Relaxed structures: In0.75Ga0.25As/In0.6875Al0.3125P on InP(001)

Each layer is strained to the substrate's lattice, and an alloy is one quasirandom cell.

A superlattice of the two layers (Al6As24Ga5In37P24), relaxed in r2SCAN:
96
Lattice="8.3226 0 0 0 8.3226 0 0 0 35.0159" pbc="T T T"
In 0.014 0.001 0.811
In 4.151 0.001 0.776
In 0.013 4.16 0.772
Ga 4.154 4.161 0.756
As 2.198 4.172 2.239
As 6.131 4.164 2.208
As 6.224 8.32 2.32
As 2.103 8.31 2.356
In 2.149 2.109 3.839
In 6.176 2.109 3.82
In 6.18 6.213 3.832
In 2.151 6.211 3.888
As 8.317 2.093 5.282
As 8.302 6.233 5.328
As 4.169 2.084 5.497
As 4.195 6.241 5.54
Ga 4.18 0.023 6.878
In 8.293 0.023 6.858
Ga 4.181 4.142 6.868
In 8.293 4.142 6.855
As 2.173 4.16 8.245
As 2.18 0.001 8.281
As 6.141 4.069 8.34
As 6.131 0.098 8.375
In 2.129 2.102 9.824
Ga 6.175 2.107 9.816
In 2.144 6.22 9.821
In 6.185 6.224 9.82
As 8.214 2.099 11.193
As 0.002 6.229 11.29
As 4.254 2.179 11.358
As 4.166 6.138 11.455
In 4.183 0.022 12.84
In 8.296 0.028 12.783
In 8.301 4.137 12.841
Ga 4.185 4.136 12.858
As 2.063 0.019 14.328
As 2.185 4.134 14.288
As 6.138 4.155 14.339
As 6.256 0.001 14.383
In 2.12 2.077 15.902
In 6.203 2.079 15.926
In 2.12 6.239 15.862
In 6.204 6.239 15.921
As 0.008 2.088 17.413
As 0.017 6.23 17.403
As 4.152 1.968 17.529
As 4.144 6.352 17.518
In 4.151 4.16 18.944
In 0.011 4.16 18.964
In 0.009 8.32 18.968
Al 4.154 8.321 18.989
P 6.131 0.009 20.329
P 2.194 0.002 20.356
P 6.237 4.15 20.376
P 2.087 4.158 20.407
In 6.204 2.081 21.841
In 2.124 6.242 21.845
In 6.206 6.24 21.794
In 2.121 2.08 21.856
P 8.304 6.251 23.212
P 8.319 2.073 23.258
P 4.189 6.136 23.334
P 4.167 2.185 23.379
Al 4.183 4.182 24.704
In 8.299 4.183 24.696
In 4.187 8.302 24.689
In 8.296 8.303 24.688
P 2.192 4.267 26.028
P 6.128 4.164 26.121
P 2.081 8.219 26.085
P 6.241 0 26.18
In 2.12 2.085 27.382
Al 6.208 2.079 27.388
Al 2.117 6.243 27.377
Al 6.211 6.245 27.382
P 8.221 2.09 28.644
P 0.001 6.231 28.552
P 4.166 6.344 28.673
P 4.271 1.98 28.766
In 4.186 4.185 30.07
In 8.301 4.185 30.061
Al 4.184 8.302 30.076
In 8.303 8.298 30.065
P 2.193 8.32 31.406
P 2.079 4.161 31.472
P 6.248 4.179 31.529
P 6.131 8.3 31.458
In 2.114 2.072 32.907
In 6.213 2.07 32.931
In 2.116 6.248 32.91
In 6.214 6.249 32.97
P 0.011 2.058 34.34
P 0.02 6.263 34.35
P 4.154 2.176 34.434
P 4.147 6.147 34.444
